Relaxed surfaces of BaCs5Pd9Se12 (Cmme)

Miller indices refer to the conventional cell with roughly a = 11.0 Å, b = 6.5 Å, c = 43.6 Å. A slab's termination, or an adsorbate's site, needn't be the most stable one. Unless it was free, the lattice is the bulk crystal's, which may come from another functional.

A (001) slab (2 Ba, 10 Cs, 18 Pd and 24 Se atoms), relaxed in RPBE:
54
Lattice="6.5964 0 0 -3.2503 5.7401 0 0 0 60.649" pbc="T T F"
Cs 2.51 4.305 8.272
Se 2.489 0.472 8.993
Se -0.816 2.398 8.993
Pd 0.837 1.435 10.612
Pd 4.135 1.435 10.62
Pd -0.789 4.305 10.62
Se 2.476 0.479 12.243
Se -0.803 2.391 12.243
Cs 2.51 4.305 12.984
Cs 0.837 1.435 16.389
Se 4.154 3.347 17.176
Se 0.865 5.264 17.176
Pd 4.135 1.435 18.8
Pd -0.789 4.305 18.8
Pd 2.51 4.305 18.8
Se 4.153 3.347 20.429
Se 0.866 5.263 20.429
Cs 0.837 1.435 21.096
Cs 2.51 4.305 24.352
Se 2.477 0.479 25.444
Se -0.804 2.391 25.444
Pd 0.837 1.435 27.07
Pd 4.135 1.435 27.113
Pd -0.789 4.305 27.113
Se 2.398 0.525 28.81
Se -0.725 2.345 28.81
Ba 2.51 4.305 28.81
Ba 0.837 1.435 31.839
Se 4.071 3.395 31.838
Se 0.948 5.215 31.838
Pd 4.135 1.435 33.536
Pd -0.789 4.305 33.536
Pd 2.51 4.305 33.579
Se 4.15 3.349 35.205
Se 0.869 5.261 35.205
Cs 0.837 1.435 36.297
Cs 2.51 4.305 39.553
Se 2.48 0.477 40.22
Se -0.807 2.393 40.22
Pd 0.837 1.435 41.849
Pd 4.135 1.435 41.849
Pd -0.789 4.305 41.849
Se 2.481 0.476 43.473
Se -0.808 2.394 43.473
Cs 2.51 4.305 44.26
Cs 0.837 1.435 47.665
Se 4.149 3.35 48.406
Se 0.87 5.261 48.406
Pd 4.135 1.435 50.029
Pd -0.789 4.305 50.029
Pd 2.51 4.305 50.037
Se 4.162 3.342 51.656
Se 0.857 5.268 51.656
Cs 0.837 1.435 52.377

A (001) slab with OH added as an adsorbate (2 Ba, 10 Cs, 1 H, 1 O, 18 Pd and 24 Se atoms), relaxed in RPBE with the first 27 atoms held:
56
Lattice="6.5964 0 0 -3.2503 5.7401 0 0 0 60.649" pbc="T T F"
Cs 2.51 4.305 7.022
Se 2.489 0.472 7.743
Se -0.816 2.398 7.743
Pd 0.837 1.435 9.362
Pd 4.135 1.435 9.37
Pd -0.789 4.305 9.37
Se 2.476 0.479 10.993
Se -0.803 2.391 10.993
Cs 2.51 4.305 11.734
Cs 0.837 1.435 15.139
Se 4.154 3.347 15.926
Se 0.865 5.264 15.926
Pd 2.51 4.305 17.55
Pd 4.135 1.435 17.55
Pd -0.789 4.305 17.55
Se 4.153 3.347 19.179
Se 0.866 5.263 19.179
Cs 0.837 1.435 19.846
Cs 2.51 4.305 23.102
Se 2.477 0.479 24.194
Se -0.804 2.391 24.194
Pd 0.837 1.435 25.82
Pd 4.135 1.435 25.863
Pd -0.789 4.305 25.863
Se 2.398 0.525 27.56
Se -0.725 2.345 27.56
Ba 2.51 4.305 27.56
Ba 0.833 1.44 30.605
Se 4.072 3.401 30.587
Se 0.952 5.219 30.591
Pd 4.133 1.437 32.282
Pd -0.785 4.316 32.282
Pd 2.512 4.311 32.335
Se 0.86 5.274 33.945
Se 4.166 3.348 33.954
Cs 0.844 1.447 35.124
Cs 4.176 3.39 38.451
Se 0.858 1.482 39.041
Se 0.903 5.302 39.06
Pd 2.506 0.523 40.682
Pd 5.804 0.522 40.682
Pd 0.881 3.392 40.682
Se 0.858 1.483 42.309
Se 0.903 5.302 42.285
Cs 4.174 3.4 43.261
Cs 0.881 1.529 46.746
Se 0.976 5.331 47.242
Se 4.196 3.425 47.278
Pd 4.106 1.492 48.886
Pd 2.573 4.387 48.928
Pd -0.775 4.48 48.867
Se 4.211 3.383 50.512
Se 0.894 5.342 50.514
Cs 1.049 1.286 52.052
H 2.413 4.187 52.256
O 3.096 3.543 52.533

A (001) slab (2 Ba, 10 Cs, 18 Pd and 24 Se atoms), relaxed in RPBE with the first 27 atoms held:
54
Lattice="6.5964 0 0 -3.2503 5.7401 0 0 0 60.649" pbc="T T F"
Cs 2.51 4.305 7.022
Se 2.489 0.472 7.743
Se -0.816 2.398 7.743
Pd 0.837 1.435 9.362
Pd 4.135 1.435 9.37
Pd -0.789 4.305 9.37
Se 2.476 0.479 10.993
Se -0.803 2.391 10.993
Cs 2.51 4.305 11.734
Cs 0.837 1.435 15.139
Se 4.154 3.347 15.926
Se 0.865 5.264 15.926
Pd 2.51 4.305 17.55
Pd 4.135 1.435 17.55
Pd -0.789 4.305 17.55
Se 4.153 3.347 19.179
Se 0.866 5.263 19.179
Cs 0.837 1.435 19.846
Cs 2.51 4.305 23.102
Se 2.477 0.479 24.194
Se -0.804 2.391 24.194
Pd 0.837 1.435 25.82
Pd 4.135 1.435 25.863
Pd -0.789 4.305 25.863
Se 2.398 0.525 27.56
Se -0.725 2.345 27.56
Ba 2.51 4.305 27.56
Ba 0.846 1.439 30.587
Se 4.077 3.418 30.597
Se 0.964 5.233 30.592
Pd 4.151 1.462 32.287
Pd -0.777 4.321 32.288
Pd 2.522 4.327 32.342
Se 4.172 3.366 33.956
Se 0.871 5.294 33.966
Cs 0.864 1.485 35.026
Cs 0.968 5.413 38.267
Se 0.947 1.596 38.989
Se 4.249 3.519 39.01
Pd -0.699 2.56 40.627
Pd 2.597 2.561 40.626
Pd -2.326 5.428 40.627
Se 4.249 3.519 42.237
Se 0.949 1.598 42.261
Cs 0.98 5.427 43.027
Cs 0.999 1.61 46.429
Se 4.326 3.522 47.208
Se 1.029 5.443 47.195
Pd 4.304 1.613 48.826
Pd -0.621 4.484 48.827
Pd 2.679 4.485 48.826
Se 4.326 3.522 50.444
Se 1.031 5.444 50.455
Cs 1.007 1.615 51.159

A (001) slab with O2H added as an adsorbate (2 Ba, 10 Cs, 1 H, 2 O, 18 Pd and 24 Se atoms), relaxed in RPBE with the first 27 atoms held:
57
Lattice="6.5964 0 0 -3.2503 5.7401 0 0 0 60.649" pbc="T T F"
Cs 2.51 4.305 7.022
Se 2.489 0.472 7.743
Se -0.816 2.398 7.743
Pd 0.837 1.435 9.362
Pd 4.135 1.435 9.37
Pd -0.789 4.305 9.37
Se 2.476 0.479 10.993
Se -0.803 2.391 10.993
Cs 2.51 4.305 11.734
Cs 0.837 1.435 15.139
Se 4.154 3.347 15.926
Se 0.865 5.264 15.926
Pd 2.51 4.305 17.55
Pd 4.135 1.435 17.55
Pd -0.789 4.305 17.55
Se 4.153 3.347 19.179
Se 0.866 5.263 19.179
Cs 0.837 1.435 19.846
Cs 2.51 4.305 23.102
Se 2.477 0.479 24.194
Se -0.804 2.391 24.194
Pd 0.837 1.435 25.82
Pd 4.135 1.435 25.863
Pd -0.789 4.305 25.863
Se 2.398 0.525 27.56
Se -0.725 2.345 27.56
Ba 2.51 4.305 27.56
Ba 0.838 1.442 30.601
Se 4.079 3.414 30.566
Se 0.956 5.236 30.571
Pd 4.14 1.453 32.259
Pd -0.777 4.329 32.259
Pd 2.517 4.325 32.312
Se 4.174 3.363 33.927
Se 0.866 5.291 33.917
Cs 0.857 1.48 35.139
Cs 4.24 3.527 38.415
Se 0.927 1.626 38.941
Se 0.973 5.447 38.955
Pd 2.576 0.666 40.581
Pd 5.874 0.666 40.581
Pd 0.951 3.539 40.58
Se 0.927 1.628 42.204
Se 0.973 5.446 42.182
Cs 4.241 3.529 43.205
Cs 0.891 1.534 46.744
Se 4.215 3.45 47.097
Se 0.921 5.377 47.117
Pd 4.177 1.547 48.748
Pd -0.713 4.392 48.748
Pd 2.543 4.379 48.747
Se 0.917 5.379 50.332
Se 4.216 3.456 50.351
H 3.769 4.826 52.451
Cs 0.45 2.765 53.322
O 3.513 5.338 53.254
O -1.82 5.622 53.876

A (001) slab with O2H added as an adsorbate (2 Ba, 10 Cs, 1 H, 2 O, 18 Pd and 24 Se atoms), relaxed in RPBE with the first 27 atoms held:
57
Lattice="6.5964 0 0 -3.2503 5.7401 0 0 0 60.649" pbc="T T F"
Cs 2.51 4.305 7.022
Se 2.489 0.472 7.743
Se -0.816 2.398 7.743
Pd 0.837 1.435 9.362
Pd 4.135 1.435 9.37
Pd -0.789 4.305 9.37
Se 2.476 0.479 10.993
Se -0.803 2.391 10.993
Cs 2.51 4.305 11.734
Cs 0.837 1.435 15.139
Se 4.154 3.347 15.926
Se 0.865 5.264 15.926
Pd 2.51 4.305 17.55
Pd 4.135 1.435 17.55
Pd -0.789 4.305 17.55
Se 4.153 3.347 19.179
Se 0.866 5.263 19.179
Cs 0.837 1.435 19.846
Cs 2.51 4.305 23.102
Se 2.477 0.479 24.194
Se -0.804 2.391 24.194
Pd 0.837 1.435 25.82
Pd 4.135 1.435 25.863
Pd -0.789 4.305 25.863
Se 2.398 0.525 27.56
Se -0.725 2.345 27.56
Ba 2.51 4.305 27.56
Ba 0.86 1.423 30.617
Se 4.097 3.39 30.589
Se 0.974 5.21 30.584
Pd 4.164 1.433 32.279
Pd -0.763 4.294 32.278
Pd 2.535 4.297 32.331
Se 4.19 3.336 33.937
Se 0.883 5.263 33.946
Cs 0.882 1.423 35.19
Cs 1.05 5.191 38.535
Se 1.03 1.358 39.057
Se 4.333 3.278 39.075
Pd -0.616 2.318 40.701
Pd 2.683 2.318 40.7
Pd -2.241 5.188 40.701
Se 1.032 1.357 42.324
Se 4.332 3.279 42.302
Cs 1.059 5.186 43.351
Cs 1.026 1.359 46.924
Se 4.359 3.278 47.295
Se 1.059 5.19 47.276
Pd 4.311 1.37 48.923
Pd -0.587 4.233 48.927
Pd 2.697 4.207 48.93
Se 4.362 3.271 50.513
Se 1.06 5.203 50.527
H 5.275 0.477 52.604
O 5.627 0.865 53.442
Cs 1.864 2.511 53.486
O 2.95 5.48 54.114
